Relaxed structures: I4/mmm In(110) on P43212 Y2Ge2O7(001)

4 cells of In(110) on 1 of Y2Ge2O7(001), with [1-1-1] along [100]; the film is strained by +2.8% and +1.8% in the plane and −3.8% along its normal. The learned potential PET-MAD placed the film on the substrate, for up to three pairs of terminations. DFT then relaxed up to 6 Å on each side of the interface, with the rest of the substrate held and the rest of the film rigid, and the same atoms of each slab alone.

The interface (Ge12In20O42Y12), relaxed in r2SCAN+rVV10:
86
Lattice="6.7994 0 0 0 6.7994 0 0 0 44.8" pbc="T T F"
O 4.925 4.329 6.946
O 3.517 1.601 7.386
Y 4.157 6.213 7.651
Ge 3.965 3.221 7.919
O 2.838 4.617 8.436
O 4.879 2.674 9.396
O 4.721 6.166 9.727
O 0.413 4.547 10.413
O 0.568 0.327 10.502
Y 2.503 5.666 10.616
Ge 6.141 5.892 10.723
Ge 4.099 2.351 10.947
Y 0.832 2.493 10.991
O 2.88 3.585 11.102
O 2.958 1.055 11.391
O 5.568 2.26 11.877
O 5.393 5.604 12.309
O 2.385 5.554 12.9
O 1.097 2.971 13.226
Y 2.398 0.845 13.764
Ge 2.36 4.078 13.825
O 0.214 0.526 13.909
O 3.614 2.873 13.878
Y 5.798 2.554 14.022
Ge 5.76 6.121 13.961
O 4.497 0.428 14.56
O 5.827 4.652 14.89
O 2.056 4.743 15.441
O 2.148 0.973 15.992
O 6.371 2.303 16.321
Ge 0.678 1.04 16.92
Y 4.245 1.001 16.859
O 3.926 3.186 17.004
O 6.273 6.585 16.973
Ge 2.722 4.439 17.056
Y 5.954 4.401 17.117
O 3.828 5.702 17.655
O 1.252 4.372 17.984
O 1.344 1.344 18.535
O 4.372 1.252 19.087
O 5.702 3.828 19.416
Ge 4.439 2.722 20.015
Y 4.401 5.954 19.954
O 3.186 3.926 20.067
O 6.585 6.273 20.098
Ge 1.04 0.678 20.151
Y 1.001 4.245 20.212
O 2.306 6.357 20.737
O 1.014 2.144 21.089
O 4.795 2.212 21.676
O 4.622 5.655 22.103
O 0.449 4.442 22.549
O 0.514 0.175 22.899
Ge 6.109 5.721 22.992
Y 2.563 5.889 22.98
Ge 4.061 2.502 23.273
Y 0.892 2.276 23.368
O 2.814 3.724 23.465
O 3.002 1.138 23.58
O 5.48 2.803 24.259
O 5.388 5.923 24.594
O 0.524 1.282 25.512
Ge 6.272 6.702 25.939
Y 5.99 2.957 26.404
O 0.069 5.185 26.651
O 5.13 0.892 26.859
In 3.648 3.874 28.444
In 3.866 0.129 28.504
In 1.351 1.873 28.672
In 1.003 5.321 28.721
In 6.05 3.428 30.488
In 6.222 0.269 30.625
In 3 1.575 31.187
In 3.002 4.883 31.246
In 1.274 3.28 33.303
In 4.673 3.28 33.303
In 1.274 6.68 33.303
In 4.673 6.68 33.303
In 2.974 1.575 35.549
In 6.374 1.575 35.549
In 2.974 4.975 35.549
In 6.374 4.975 35.549
In 1.275 3.279 37.796
In 4.675 3.279 37.796
In 1.275 6.679 37.796
In 4.675 6.679 37.796

The strained slab of I4/mmm In(110) alone (In20), relaxed in r2SCAN+rVV10:
20
Lattice="6.7994 0 0 0 6.7994 0 0 0 22.4" pbc="T T F"
In 1.216 2.887 6.496
In 4.611 2.9 6.495
In 1.212 6.299 6.497
In 4.604 6.304 6.498
In 2.916 1.218 8.84
In 6.313 1.21 8.836
In 2.914 4.615 8.836
In 6.316 4.609 8.83
In 1.228 2.956 11.214
In 4.628 2.956 11.214
In 1.228 6.356 11.214
In 4.628 6.356 11.214
In 2.929 1.251 13.46
In 6.328 1.251 13.46
In 2.929 4.651 13.46
In 6.328 4.651 13.46
In 1.229 2.955 15.707
In 4.629 2.955 15.707
In 1.229 6.355 15.707
In 4.629 6.355 15.707
